Relaxed structures: Ba2LaNbO6

Biaxial strain was applied to Ba2LaNbO6 in the (0001) plane. Positive strain is tensile. The atoms and the rest of the lattice relaxed, so that the only stress is the imposed one.

Ba2LaNbO6 (R-3), -1.6% biaxial strain in the (0001) plane, relaxed in r2SCAN:
{"group": "R-3", "cell": {"a": 6.06, "c": 15.069}, "sites": [["Ba", "6c", 0, 0, 0.2495], ["La", "3a", 0, 0, 0], ["Nb", "3b", 0, 0, 0.5], ["O", "18f", 0.03, 0.5741, 0.243]]}

Ba2LaNbO6 (R-3), -1.6% biaxial strain in the (0001) plane, relaxed in PBEsol:
{"group": "R-3", "cell": {"a": 6.024, "c": 14.915}, "sites": [["Ba", "6c", 0, 0, 0.25], ["La", "3a", 0, 0, 0], ["Nb", "3b", 0, 0, 0.5], ["O", "18f", 0.03, 0.5791, 0.2435]]}

Ba2LaNbO6 (R-3), -0.8% biaxial strain in the (0001) plane, relaxed in r2SCAN:
{"group": "R-3", "cell": {"a": 6.109, "c": 14.925}, "sites": [["Ba", "6c", 0, 0, 0.2511], ["La", "3a", 0, 0, 0], ["Nb", "3b", 0, 0, 0.5], ["O", "18f", 0.032, 0.4558, 0.2438]]}

Ba2LaNbO6 (R-3), -0.8% biaxial strain in the (0001) plane, relaxed in PBEsol:
{"group": "R-3", "cell": {"a": 6.073, "c": 14.764}, "sites": [["Ba", "6c", 0, 0, 0.252], ["La", "3a", 0, 0, 0], ["Nb", "3b", 0, 0, 0.5], ["O", "18f", 0.0323, 0.451, 0.2445]]}

Ba2LaNbO6 (R-3), +0.8% biaxial strain in the (0001) plane, relaxed in r2SCAN:
{"group": "R-3", "cell": {"a": 6.208, "c": 14.678}, "sites": [["Ba", "6c", 0, 0, 0.2537], ["La", "3a", 0, 0, 0], ["Nb", "3b", 0, 0, 0.5], ["O", "18f", 0.0356, 0.4567, 0.2452]]}

Ba2LaNbO6 (R-3), +0.8% biaxial strain in the (0001) plane, relaxed in PBEsol:
{"group": "R-3", "cell": {"a": 6.171, "c": 14.518}, "sites": [["Ba", "6c", 0, 0, 0.2546], ["La", "3a", 0, 0, 0], ["Nb", "3b", 0, 0, 0.5], ["O", "18f", 0.0359, 0.4521, 0.246]]}

Ba2LaNbO6 (R-3), +1.6% biaxial strain in the (0001) plane, relaxed in r2SCAN:
{"group": "R-3", "cell": {"a": 6.257, "c": 14.576}, "sites": [["Ba", "6c", 0, 0, 0.2547], ["La", "3a", 0, 0, 0], ["Nb", "3b", 0, 0, 0.5], ["O", "18f", 0.0371, 0.4577, 0.2458]]}

Ba2LaNbO6 (R-3), +1.6% biaxial strain in the (0001) plane, relaxed in PBEsol:
{"group": "R-3", "cell": {"a": 6.22, "c": 14.415}, "sites": [["Ba", "6c", 0, 0, 0.2555], ["La", "3a", 0, 0, 0], ["Nb", "3b", 0, 0, 0.5], ["O", "18f", 0.0374, 0.4532, 0.2466]]}

Ba2LaNbO6 (R-3), +1.6% biaxial strain in the (0001) plane, other dimensions held, relaxed in r2SCAN:
{"group": "R-3", "cell": {"a": 6.257, "c": 14.792}, "sites": [["Ba", "6c", 0, 0, 0.2546], ["La", "3a", 0, 0, 0], ["Nb", "3b", 0, 0, 0.5], ["O", "18f", 0.0363, 0.4593, 0.2452]]}

Ba2LaNbO6 (R-3), +1.6% biaxial strain in the (0001) plane, other dimensions held, relaxed in PBEsol:
{"group": "R-3", "cell": {"a": 6.22, "c": 14.632}, "sites": [["Ba", "6c", 0, 0, 0.2556], ["La", "3a", 0, 0, 0], ["Nb", "3b", 0, 0, 0.5], ["O", "18f", 0.0366, 0.4547, 0.2459]]}
